Relaxed structures from a DFT study of MeCpH adsorbed on Pt(111)

They can include metastable forms and reference structures, such as a clean host or a free molecule. Learned potentials proposed many of the starting structures, and made any amorphous part.

A slab (C6H8Pt76), relaxed in rev-vdW-DF2 with the first 38 atoms held:
90
Lattice="12.1874 0 0 -6.0937 10.5546 0 0 0 25" pbc="T T F"
Pt 0 0 6
Pt 4.811 0.555 6
Pt 9.622 1.111 6
Pt 2.245 1.667 6
Pt 7.056 2.222 6
Pt -0.321 2.777 6
Pt 4.49 3.333 6
Pt 9.301 3.889 6
Pt 1.924 4.444 6
Pt 6.735 5 6
Pt -0.641 5.555 6
Pt 4.169 6.111 6
Pt -3.207 6.666 6
Pt 1.604 7.222 6
Pt 6.414 7.777 6
Pt -0.962 8.333 6
Pt 3.849 8.888 6
Pt -3.528 9.444 6
Pt 1.283 9.999 6
Pt 3.207 0.37 8.283
Pt 8.018 0.926 8.283
Pt 0.641 1.481 8.283
Pt 5.452 2.037 8.283
Pt 10.263 2.592 8.283
Pt 2.886 3.148 8.283
Pt 7.697 3.703 8.283
Pt 0.321 4.259 8.283
Pt 5.132 4.814 8.283
Pt -2.245 5.37 8.283
Pt 2.566 5.925 8.283
Pt 7.377 6.481 8.283
Pt 0 7.036 8.283
Pt 4.811 7.592 8.283
Pt -2.566 8.147 8.283
Pt 2.245 8.703 8.283
Pt -5.132 9.258 8.283
Pt -0.321 9.814 8.283
Pt 4.49 10.369 8.283
Pt 1.613 0.186 10.533
Pt 6.418 0.727 10.534
Pt 11.236 1.292 10.525
Pt 3.852 1.846 10.537
Pt 8.663 2.4 10.533
Pt 6.087 3.514 10.534
Pt 8.344 5.176 10.538
Pt 5.775 6.286 10.524
Pt -4.152 7.951 10.531
Pt 5.461 9.065 10.531
Pt -1.912 9.614 10.529
Pt 2.888 10.176 10.537
Pt 1.3 2.994 10.595
Pt -1.271 4.075 10.552
Pt 3.495 4.625 10.594
Pt 0.965 5.739 10.589
Pt -1.58 6.821 10.575
Pt 3.198 7.397 10.558
Pt 0.662 8.486 10.579
Pt 4.824 0.551 12.834
Pt 9.622 1.097 12.83
Pt 2.268 1.637 12.828
Pt 7.067 2.213 12.829
Pt -0.344 2.715 12.803
Pt 4.519 3.311 12.83
Pt 9.29 3.869 12.825
Pt 6.756 4.987 12.834
Pt 4.248 6.125 12.802
Pt -3.207 6.665 12.837
Pt 6.445 7.776 12.827
Pt -0.961 8.344 12.821
Pt 3.883 8.897 12.816
Pt -3.515 9.431 12.831
Pt 1.291 10.009 12.838
Pt -6.072 10.541 12.83
Pt 1.93 4.461 13.025
Pt -0.679 5.532 12.951
Pt 1.64 7.26 12.983
C 0.993 4.495 15.015
C -0.24 5.339 14.995
C 2.14 5.356 15.026
C 1.692 6.788 15.057
H -0.397 7.548 15.263
H 0.991 3.468 15.387
H 3.122 5.062 15.407
H -1.125 4.895 15.464
C 0.233 6.688 15.537
H 3.605 7.747 15.462
C 2.568 7.75 15.831
H 2.183 8.778 15.764
H 0.249 6.63 16.648
H 2.58 7.459 16.898

A slab (C6H8Pt76), relaxed in rev-vdW-DF2 with the first 38 atoms held:
90
Lattice="12.1874 0 0 -6.0937 10.5546 0 0 0 25" pbc="T T F"
Pt 0 0 6
Pt 4.811 0.555 6
Pt 9.622 1.111 6
Pt 2.245 1.667 6
Pt 7.056 2.222 6
Pt -0.321 2.777 6
Pt 4.49 3.333 6
Pt 9.301 3.889 6
Pt 1.924 4.444 6
Pt 6.735 5 6
Pt -0.641 5.555 6
Pt 4.169 6.111 6
Pt -3.207 6.666 6
Pt 1.604 7.222 6
Pt 6.414 7.777 6
Pt -0.962 8.333 6
Pt 3.849 8.888 6
Pt -3.528 9.444 6
Pt 1.283 9.999 6
Pt 3.207 0.37 8.283
Pt 8.018 0.926 8.283
Pt 0.641 1.481 8.283
Pt 5.452 2.037 8.283
Pt 10.263 2.592 8.283
Pt 2.886 3.148 8.283
Pt 7.697 3.703 8.283
Pt 0.321 4.259 8.283
Pt 5.132 4.814 8.283
Pt -2.245 5.37 8.283
Pt 2.566 5.925 8.283
Pt 7.377 6.481 8.283
Pt 0 7.036 8.283
Pt 4.811 7.592 8.283
Pt -2.566 8.147 8.283
Pt 2.245 8.703 8.283
Pt -5.132 9.258 8.283
Pt -0.321 9.814 8.283
Pt 4.49 10.369 8.283
Pt 1.615 0.184 10.531
Pt 6.433 0.731 10.532
Pt 11.23 1.288 10.528
Pt 3.86 1.861 10.533
Pt 8.668 2.393 10.535
Pt 1.295 2.965 10.533
Pt 6.102 3.516 10.53
Pt -1.28 4.071 10.534
Pt 8.342 5.185 10.53
Pt 0.968 5.736 10.53
Pt -1.607 6.855 10.531
Pt 0.648 8.516 10.532
Pt -1.919 9.627 10.53
Pt 3.557 4.662 10.578
Pt 5.772 6.315 10.612
Pt 3.221 7.4 10.562
Pt -4.198 7.958 10.592
Pt 5.464 9.049 10.601
Pt 2.921 10.144 10.579
Pt 0.03 0.071 12.793
Pt 4.837 0.569 12.829
Pt 9.637 1.115 12.831
Pt 2.279 1.685 12.83
Pt 7.077 2.211 12.831
Pt -0.309 2.796 12.829
Pt 4.509 3.339 12.833
Pt 9.323 3.883 12.832
Pt 1.927 4.438 12.823
Pt 6.767 4.962 12.799
Pt -0.63 5.553 12.826
Pt -3.153 6.652 12.827
Pt 1.572 7.223 12.809
Pt -0.948 8.344 12.835
Pt -3.469 9.476 12.828
Pt 1.287 10.01 12.836
Pt 4.133 6.105 12.995
Pt 6.504 7.801 13.039
Pt 3.826 8.863 12.96
C 4.304 8.217 14.922
C 4.21 6.703 15.032
C 5.742 8.549 15.004
H 5.892 5.243 15.237
C 6.522 7.369 15.175
H 6.097 9.561 15.218
H 2.072 6.573 15.42
H 7.552 7.394 15.535
H 3.606 8.813 15.529
C 5.584 6.25 15.563
H 2.97 5.074 15.768
C 3.022 6.172 15.807
H 5.539 6.224 16.675
H 3.115 6.474 16.868

A slab (C6H8Pt76), relaxed in rev-vdW-DF2 with the first 38 atoms held:
90
Lattice="12.1874 0 0 -6.0937 10.5546 0 0 0 25" pbc="T T F"
Pt 0 0 6
Pt 4.811 0.555 6
Pt 9.622 1.111 6
Pt 2.245 1.667 6
Pt 7.056 2.222 6
Pt -0.321 2.777 6
Pt 4.49 3.333 6
Pt 9.301 3.889 6
Pt 1.924 4.444 6
Pt 6.735 5 6
Pt -0.641 5.555 6
Pt 4.169 6.111 6
Pt -3.207 6.666 6
Pt 1.604 7.222 6
Pt 6.414 7.777 6
Pt -0.962 8.333 6
Pt 3.849 8.888 6
Pt -3.528 9.444 6
Pt 1.283 9.999 6
Pt 3.207 0.37 8.283
Pt 8.018 0.926 8.283
Pt 0.641 1.481 8.283
Pt 5.452 2.037 8.283
Pt 10.263 2.592 8.283
Pt 2.886 3.148 8.283
Pt 7.697 3.703 8.283
Pt 0.321 4.259 8.283
Pt 5.132 4.814 8.283
Pt -2.245 5.37 8.283
Pt 2.566 5.925 8.283
Pt 7.377 6.481 8.283
Pt 0 7.036 8.283
Pt 4.811 7.592 8.283
Pt -2.566 8.147 8.283
Pt 2.245 8.703 8.283
Pt -5.132 9.258 8.283
Pt -0.321 9.814 8.283
Pt 4.49 10.369 8.283
Pt 11.228 1.297 10.528
Pt 8.65 2.408 10.533
Pt 1.28 2.953 10.524
Pt 6.084 3.514 10.541
Pt -1.289 4.08 10.536
Pt 3.52 4.618 10.536
Pt 8.334 5.19 10.527
Pt 0.955 5.742 10.537
Pt 5.768 6.294 10.531
Pt 3.196 7.406 10.535
Pt 5.447 9.072 10.536
Pt 2.881 10.186 10.527
Pt 1.624 0.148 10.612
Pt 6.396 0.737 10.557
Pt 3.858 1.824 10.576
Pt -1.597 6.878 10.568
Pt -4.161 7.981 10.579
Pt 0.62 8.521 10.56
Pt -1.94 9.628 10.586
Pt 12.126 0.034 12.824
Pt 9.608 1.134 12.83
Pt 2.215 1.73 12.814
Pt 7.058 2.238 12.834
Pt -0.339 2.795 12.837
Pt 4.478 3.353 12.837
Pt 9.291 3.888 12.83
Pt 1.909 4.467 12.832
Pt 6.709 4.999 12.835
Pt -0.648 5.558 12.829
Pt 4.15 6.117 12.829
Pt -3.234 6.614 12.798
Pt 1.603 7.226 12.834
Pt 6.367 7.763 12.82
Pt 3.834 8.895 12.831
Pt 1.319 10.016 12.814
Pt -0.947 8.371 12.93
Pt 4.83 0.575 12.953
Pt -3.626 9.468 13.065
C -1.39 9.007 14.894
C -2.826 8.669 15.004
C -1.323 10.518 14.961
H -3.17 7.655 15.228
C -3.615 9.837 15.247
H 3.094 1.409 15.267
H 5.676 0.367 15.43
H -0.677 8.424 15.495
H 0.524 0.127 15.614
C 3.442 0.41 15.577
H 6.66 8.898 15.634
C -4.966 9.805 15.898
H 3.546 0.437 16.684
H -4.834 9.835 16.995

A slab (C6H8Pt76), relaxed in rev-vdW-DF2 with the first 38 atoms held:
90
Lattice="12.1874 0 0 -6.0937 10.5546 0 0 0 25" pbc="T T F"
Pt 0 0 6
Pt 4.811 0.555 6
Pt 9.622 1.111 6
Pt 2.245 1.667 6
Pt 7.056 2.222 6
Pt -0.321 2.777 6
Pt 4.49 3.333 6
Pt 9.301 3.889 6
Pt 1.924 4.444 6
Pt 6.735 5 6
Pt -0.641 5.555 6
Pt 4.169 6.111 6
Pt -3.207 6.666 6
Pt 1.604 7.222 6
Pt 6.414 7.777 6
Pt -0.962 8.333 6
Pt 3.849 8.888 6
Pt -3.528 9.444 6
Pt 1.283 9.999 6
Pt 3.207 0.37 8.283
Pt 8.018 0.926 8.283
Pt 0.641 1.481 8.283
Pt 5.452 2.037 8.283
Pt 10.263 2.592 8.283
Pt 2.886 3.148 8.283
Pt 7.697 3.703 8.283
Pt 0.321 4.259 8.283
Pt 5.132 4.814 8.283
Pt -2.245 5.37 8.283
Pt 2.566 5.925 8.283
Pt 7.377 6.481 8.283
Pt 0 7.036 8.283
Pt 4.811 7.592 8.283
Pt -2.566 8.147 8.283
Pt 2.245 8.703 8.283
Pt -5.132 9.258 8.283
Pt -0.321 9.814 8.283
Pt 4.49 10.369 8.283
Pt 1.616 0.182 10.526
Pt 6.423 0.744 10.538
Pt 11.235 1.3 10.53
Pt 3.854 1.853 10.53
Pt 8.67 2.409 10.528
Pt 1.288 2.969 10.536
Pt 6.103 3.524 10.537
Pt 3.523 4.636 10.537
Pt 5.782 6.295 10.537
Pt 3.207 7.409 10.522
Pt 5.469 9.069 10.534
Pt 2.892 10.177 10.531
Pt -1.27 4.094 10.559
Pt 8.359 5.201 10.561
Pt 0.936 5.742 10.581
Pt -1.589 6.864 10.591
Pt -4.142 7.939 10.571
Pt 0.613 8.518 10.602
Pt -1.905 9.612 10.576
Pt 0.01 0.012 12.832
Pt 4.827 0.618 12.822
Pt 9.656 1.115 12.827
Pt 2.262 1.697 12.834
Pt 7.07 2.24 12.834
Pt -0.297 2.769 12.825
Pt 4.506 3.36 12.83
Pt 9.303 3.853 12.811
Pt 1.945 4.451 12.838
Pt 6.747 5.008 12.834
Pt 4.202 6.121 12.829
Pt 1.678 7.22 12.807
Pt 6.429 7.787 12.831
Pt 3.878 8.902 12.834
Pt -3.556 9.502 12.795
Pt 1.344 10.046 12.831
Pt -3.17 6.632 12.944
Pt -0.634 5.531 12.987
Pt -0.89 8.413 13.024
C -2.39 6.729 14.909
C -1.122 5.894 15.025
C -1.964 8.142 14.983
H 0.979 6.629 15.243
C -0.551 8.231 15.16
H -2.665 8.954 15.193
H -2.075 3.976 15.41
H -3.254 6.422 15.517
H -0.065 9.139 15.523
C -0.05 6.863 15.561
H -0.33 4.008 15.765
C -1.256 4.601 15.801
H -0.059 6.817 16.673
H -1.476 4.832 16.86
